Relaxed surfaces of BaRuO3 (P63/mmc)

Miller indices refer to the conventional cell with roughly a = 5.8 Å, c = 14.3 Å. A slab's termination, or an adsorbate's site, needn't be the most stable one. Unless it was free, the lattice is the bulk crystal's, which may come from another functional.

A (10-10) slab with C added as an adsorbate (12 Ba, 1 C, 36 O and 12 Ru atoms, net moment 11.8 μB), relaxed in RPBE with the first 37 atoms held:
61
Lattice="5.8203 0 0 0 14.3097 0 0 0 25.881" pbc="T T F"
O 2.91 10.797 6.7
Ba 0 11.224 6.731
Ru 0 7.383 7.199
O 1.609 8.218 7.202
O 4.211 8.218 7.202
O 1.529 13.119 7.633
O 4.292 13.119 7.633
O 0 5.764 8.115
Ru 2.91 9.4 8.144
Ru 2.91 12.012 8.277
Ba 2.91 1.067 8.379
O 0 1.199 8.518
Ba 2.91 5.73 8.487
O 1.52 10.616 8.974
O 4.3 10.616 8.974
O 1.395 3.559 9.255
O 4.425 3.559 9.255
O 2.91 8.264 9.903
Ru 0 2.323 9.969
Ru 0 4.835 9.978
Ba 0 13.128 10.027
O 2.91 13.083 10.111
Ba 0 8.592 10.176
O 1.475 6.035 10.743
O 4.345 6.035 10.743
O 1.495 1.172 10.902
O 4.325 1.172 10.902
O 0 3.66 11.607
Ru 2.91 7.15 11.608
Ba 2.91 10.712 11.622
Ba 2.91 3.557 11.759
O 0 10.815 11.774
Ru 2.91 14.305 11.773
O 1.495 8.327 12.479
O 4.325 8.327 12.479
O 1.475 13.19 12.638
O 4.345 13.19 12.638
Ba 0.005 1.353 13.273
O 2.961 5.932 13.278
Ba 0.026 5.982 13.355
Ru 5.815 9.487 13.42
Ru 5.797 11.997 13.403
O 2.921 1.073 13.525
O 4.429 10.726 14.149
O 1.352 10.741 14.171
O 1.612 3.53 14.318
O 4.287 3.366 14.462
O 5.817 8.352 14.858
Ba 2.928 8.255 15.024
Ba 2.843 12.941 14.976
O 5.748 13.166 15.033
Ru 2.942 4.912 15.082
Ru 2.845 2.193 15.235
O 1.559 5.988 15.737
O 4.346 5.945 15.758
O 1.153 1.389 15.899
O 3.895 0.991 16.382
Ru 5.641 0.103 16.537
O 2.864 3.638 16.615
Ba 0.049 3.956 16.651
C 0.084 13.697 18.015

A (10-10) slab with C added as an adsorbate (12 Ba, 1 C, 36 O and 12 Ru atoms, net moment 8.6 μB), relaxed in RPBE with the first 37 atoms held:
61
Lattice="5.8203 0 0 0 14.3097 0 0 0 25.881" pbc="T T F"
O 2.91 10.797 6.7
Ba 0 11.224 6.731
Ru 0 7.383 7.199
O 1.609 8.218 7.202
O 4.211 8.218 7.202
O 1.529 13.119 7.633
O 4.292 13.119 7.633
O 0 5.764 8.115
Ru 2.91 9.4 8.144
Ru 2.91 12.012 8.277
Ba 2.91 1.067 8.379
O 0 1.199 8.518
Ba 2.91 5.73 8.487
O 1.52 10.616 8.974
O 4.3 10.616 8.974
O 1.395 3.559 9.255
O 4.425 3.559 9.255
O 2.91 8.264 9.903
Ru 0 2.323 9.969
Ru 0 4.835 9.978
Ba 0 13.128 10.027
O 2.91 13.083 10.111
Ba 0 8.592 10.176
O 1.475 6.035 10.743
O 4.345 6.035 10.743
O 1.495 1.172 10.902
O 4.325 1.172 10.902
O 0 3.66 11.607
Ru 2.91 7.15 11.608
Ba 2.91 10.712 11.622
Ba 2.91 3.557 11.759
O 0 10.815 11.774
Ru 2.91 14.305 11.773
O 1.495 8.327 12.479
O 4.325 8.327 12.479
O 1.475 13.19 12.638
O 4.345 13.19 12.638
O 2.91 5.951 13.282
O 2.909 1.162 13.439
Ba 0 1.327 13.394
Ba 0 5.962 13.359
Ru 0 9.487 13.399
Ru 0 12.049 13.443
O 1.364 10.76 14.129
O 4.456 10.76 14.129
O 1.545 3.515 14.388
O 4.275 3.515 14.385
O 0 8.382 14.861
Ba 2.91 8.275 15.01
O 0.001 13.097 14.999
Ba 2.91 13.062 15.034
Ru 2.91 4.929 15.085
Ru 2.91 2.262 15.184
O 1.537 6.02 15.758
O 4.284 6.02 15.757
O 1.584 1.047 15.948
O 4.239 1.047 15.944
O 2.912 3.637 16.609
Ba 0.001 4.167 16.774
Ru 0 0.761 16.986
C 5.818 1.513 18.472

A (10-10) slab with C added as an adsorbate (12 Ba, 1 C, 36 O and 12 Ru atoms, net moment 13.3 μB), relaxed in RPBE with the first 37 atoms held:
61
Lattice="5.8203 0 0 0 14.3097 0 0 0 25.881" pbc="T T F"
O 2.91 10.797 6.7
Ba 0 11.224 6.731
Ru 0 7.383 7.199
O 1.609 8.218 7.202
O 4.211 8.218 7.202
O 1.529 13.119 7.633
O 4.292 13.119 7.633
O 0 5.764 8.115
Ru 2.91 9.4 8.144
Ru 2.91 12.012 8.277
Ba 2.91 1.067 8.379
O 0 1.199 8.518
Ba 2.91 5.73 8.487
O 1.52 10.616 8.974
O 4.3 10.616 8.974
O 1.395 3.559 9.255
O 4.425 3.559 9.255
O 2.91 8.264 9.903
Ru 0 2.323 9.969
Ru 0 4.835 9.978
Ba 0 13.128 10.027
O 2.91 13.083 10.111
Ba 0 8.592 10.176
O 1.475 6.035 10.743
O 4.345 6.035 10.743
O 1.495 1.172 10.902
O 4.325 1.172 10.902
O 0 3.66 11.607
Ru 2.91 7.15 11.608
Ba 2.91 10.712 11.622
Ba 2.91 3.557 11.759
O 0 10.815 11.774
Ru 2.91 14.305 11.773
O 1.495 8.327 12.479
O 4.325 8.327 12.479
O 1.475 13.19 12.638
O 4.345 13.19 12.638
Ba 0.008 1.428 13.197
O 2.917 5.915 13.259
Ba 0.025 5.989 13.346
Ru 0.059 11.962 13.448
O 2.916 1.125 13.478
Ru 0.055 9.491 13.474
O 4.383 10.714 14.046
O 1.533 3.468 14.413
O 4.336 3.466 14.388
C 1.122 10.69 14.562
O 5.795 8.302 14.884
Ba 3.017 13.054 14.929
Ru 2.94 4.843 15.101
Ba 3.038 8.173 15.086
Ru 2.947 2.29 15.241
O 5.793 12.988 15.277
O 1.764 10.673 15.617
O 4.338 5.934 15.738
O 1.579 5.956 15.76
Ru 0.054 0.265 16.214
O 4.268 1.131 16.217
O 1.637 1.151 16.246
O 2.96 3.669 16.698
Ba 0.037 4.063 16.665

A (10-10) slab (12 Ba, 36 O and 12 Ru atoms, net moment 13.1 μB), relaxed in RPBE with the first 37 atoms held:
60
Lattice="5.8203 0 0 0 14.3097 0 0 0 25.881" pbc="T T F"
O 2.91 10.797 6.7
Ba 0 11.224 6.731
Ru 0 7.383 7.199
O 1.609 8.218 7.202
O 4.211 8.218 7.202
O 1.529 13.119 7.633
O 4.292 13.119 7.633
O 0 5.764 8.115
Ru 2.91 9.4 8.144
Ru 2.91 12.012 8.277
Ba 2.91 1.067 8.379
O 0 1.199 8.518
Ba 2.91 5.73 8.487
O 1.52 10.616 8.974
O 4.3 10.616 8.974
O 1.395 3.559 9.255
O 4.425 3.559 9.255
O 2.91 8.264 9.903
Ru 0 2.323 9.969
Ru 0 4.835 9.978
Ba 0 13.128 10.027
O 2.91 13.083 10.111
Ba 0 8.592 10.176
O 1.475 6.035 10.743
O 4.345 6.035 10.743
O 1.495 1.172 10.902
O 4.325 1.172 10.902
O 0 3.66 11.607
Ru 2.91 7.15 11.608
Ba 2.91 10.712 11.622
Ba 2.91 3.557 11.759
O 0 10.815 11.774
Ru 2.91 14.305 11.773
O 1.495 8.327 12.479
O 4.325 8.327 12.479
O 1.475 13.19 12.638
O 4.345 13.19 12.638
Ba 0 1.436 13.206
O 2.91 5.927 13.27
Ba 0.001 5.973 13.352
Ru 0 9.477 13.412
Ru 0 11.989 13.401
O 2.909 1.105 13.485
O 1.395 10.714 14.124
O 4.424 10.714 14.122
O 1.521 3.462 14.407
O 4.299 3.462 14.405
O 5.819 8.352 14.863
Ba 2.91 12.888 14.89
Ba 2.912 8.221 15.001
Ru 2.911 4.86 15.102
Ru 2.911 2.246 15.236
O 5.818 12.919 15.263
O 1.528 5.964 15.749
O 4.293 5.965 15.747
Ru 0.001 0.223 16.183
O 1.603 1.073 16.189
O 4.219 1.073 16.185
Ba 0.001 4.065 16.649
O 2.912 3.646 16.678

A (10-10) slab with H added as an adsorbate (12 Ba, 1 H, 36 O and 12 Ru atoms, net moment 12.6 μB), relaxed in RPBE with the first 37 atoms held:
61
Lattice="5.8203 0 0 0 14.3097 0 0 0 25.881" pbc="T T F"
O 2.91 10.797 6.7
Ba 0 11.224 6.731
Ru 0 7.383 7.199
O 1.609 8.218 7.202
O 4.211 8.218 7.202
O 1.529 13.119 7.633
O 4.292 13.119 7.633
O 0 5.764 8.115
Ru 2.91 9.4 8.144
Ru 2.91 12.012 8.277
Ba 2.91 1.067 8.379
O 0 1.199 8.518
Ba 2.91 5.73 8.487
O 1.52 10.616 8.974
O 4.3 10.616 8.974
O 1.395 3.559 9.255
O 4.425 3.559 9.255
O 2.91 8.264 9.903
Ru 0 2.323 9.969
Ru 0 4.835 9.978
Ba 0 13.128 10.027
O 2.91 13.083 10.111
Ba 0 8.592 10.176
O 1.475 6.035 10.743
O 4.345 6.035 10.743
O 1.495 1.172 10.902
O 4.325 1.172 10.902
O 0 3.66 11.607
Ru 2.91 7.15 11.608
Ba 2.91 10.712 11.622
Ba 2.91 3.557 11.759
O 0 10.815 11.774
Ru 2.91 14.305 11.773
O 1.495 8.327 12.479
O 4.325 8.327 12.479
O 1.475 13.19 12.638
O 4.345 13.19 12.638
Ba 5.815 1.449 13.206
O 2.913 5.902 13.226
Ba 5.804 5.876 13.227
Ru 0.014 9.501 13.346
Ru 5.819 12.002 13.407
O 2.913 1.124 13.483
O 1.416 10.722 14.075
O 4.414 10.719 14.082
O 1.511 3.512 14.39
O 4.253 3.529 14.402
Ba 2.904 12.916 14.887
Ba 3 8.359 14.988
Ru 2.875 4.959 15.057
Ru 2.886 2.271 15.241
O 5.768 8.542 15.193
O 5.819 12.927 15.274
H 0.254 7.624 15.361
O 1.453 6.091 15.652
O 4.275 6.054 15.703
Ru 5.803 0.248 16.176
O 1.585 1.102 16.174
O 4.216 1.129 16.177
O 2.863 3.731 16.634
Ba 5.789 4.127 16.607

A (10-10) slab with H added as an adsorbate (12 Ba, 1 H, 36 O and 12 Ru atoms, net moment 12.7 μB), relaxed in RPBE with the first 37 atoms held:
61
Lattice="5.8203 0 0 0 14.3097 0 0 0 25.881" pbc="T T F"
O 2.91 10.797 6.7
Ba 0 11.224 6.731
Ru 0 7.383 7.199
O 1.609 8.218 7.202
O 4.211 8.218 7.202
O 1.529 13.119 7.633
O 4.292 13.119 7.633
O 0 5.764 8.115
Ru 2.91 9.4 8.144
Ru 2.91 12.012 8.277
Ba 2.91 1.067 8.379
O 0 1.199 8.518
Ba 2.91 5.73 8.487
O 1.52 10.616 8.974
O 4.3 10.616 8.974
O 1.395 3.559 9.255
O 4.425 3.559 9.255
O 2.91 8.264 9.903
Ru 0 2.323 9.969
Ru 0 4.835 9.978
Ba 0 13.128 10.027
O 2.91 13.083 10.111
Ba 0 8.592 10.176
O 1.475 6.035 10.743
O 4.345 6.035 10.743
O 1.495 1.172 10.902
O 4.325 1.172 10.902
O 0 3.66 11.607
Ru 2.91 7.15 11.608
Ba 2.91 10.712 11.622
Ba 2.91 3.557 11.759
O 0 10.815 11.774
Ru 2.91 14.305 11.773
O 1.495 8.327 12.479
O 4.325 8.327 12.479
O 1.475 13.19 12.638
O 4.345 13.19 12.638
Ba 5.818 1.419 13.186
O 2.947 5.977 13.311
Ba 5.802 5.963 13.329
Ru 5.81 9.478 13.406
Ru 5.816 11.983 13.402
O 2.968 1.112 13.499
O 1.393 10.704 14.133
O 4.411 10.711 14.127
O 1.51 3.445 14.361
O 4.33 3.567 14.458
O 5.79 8.32 14.836
Ba 2.852 8.291 14.91
Ba 2.914 12.892 14.877
Ru 2.82 4.8 15.132
Ru 2.939 2.283 15.235
O 5.813 12.915 15.254
O 1.465 5.929 15.752
O 4.173 6.052 16.128
Ru 0.029 0.213 16.155
O 1.643 1.078 16.205
O 4.312 1.2 16.243
Ba 0.047 3.88 16.644
O 2.841 3.637 16.739
H 3.733 6.111 16.995

A (10-10) slab with OH added as an adsorbate (12 Ba, 1 H, 37 O and 12 Ru atoms, net moment 13.3 μB), relaxed in RPBE with the first 37 atoms held:
62
Lattice="5.8203 0 0 0 14.3097 0 0 0 25.881" pbc="T T F"
O 2.91 10.797 6.7
Ba 0 11.224 6.731
Ru 0 7.383 7.199
O 1.609 8.218 7.202
O 4.211 8.218 7.202
O 1.529 13.119 7.633
O 4.292 13.119 7.633
O 0 5.764 8.115
Ru 2.91 9.4 8.144
Ru 2.91 12.012 8.277
Ba 2.91 1.067 8.379
O 0 1.199 8.518
Ba 2.91 5.73 8.487
O 1.52 10.616 8.974
O 4.3 10.616 8.974
O 1.395 3.559 9.255
O 4.425 3.559 9.255
O 2.91 8.264 9.903
Ru 0 2.323 9.969
Ru 0 4.835 9.978
Ba 0 13.128 10.027
O 2.91 13.083 10.111
Ba 0 8.592 10.176
O 1.475 6.035 10.743
O 4.345 6.035 10.743
O 1.495 1.172 10.902
O 4.325 1.172 10.902
O 0 3.66 11.607
Ru 2.91 7.15 11.608
Ba 2.91 10.712 11.622
Ba 2.91 3.557 11.759
O 0 10.815 11.774
Ru 2.91 14.305 11.773
O 1.495 8.327 12.479
O 4.325 8.327 12.479
O 1.475 13.19 12.638
O 4.345 13.19 12.638
Ba 5.815 1.391 13.247
O 2.919 5.919 13.284
O 2.887 1.141 13.429
Ba 0.013 5.953 13.382
Ru 0.001 9.485 13.42
Ru 0.001 12.005 13.401
O 1.372 10.731 14.156
O 4.451 10.734 14.16
O 1.548 3.449 14.407
O 4.269 3.417 14.386
O 0.002 8.345 14.86
Ba 2.919 8.205 15.01
Ba 2.899 12.886 14.954
Ru 2.932 4.852 15.099
O 0.014 13.178 15.147
Ru 2.895 2.151 15.185
O 4.317 5.93 15.757
O 1.57 5.951 15.776
O 4.084 0.822 16.059
O 1.675 0.915 16.115
Ru 5.802 0.329 16.402
O 2.93 3.545 16.613
Ba 0.043 3.999 16.742
O 5.755 1.566 18.042
H 4.866 1.457 18.42
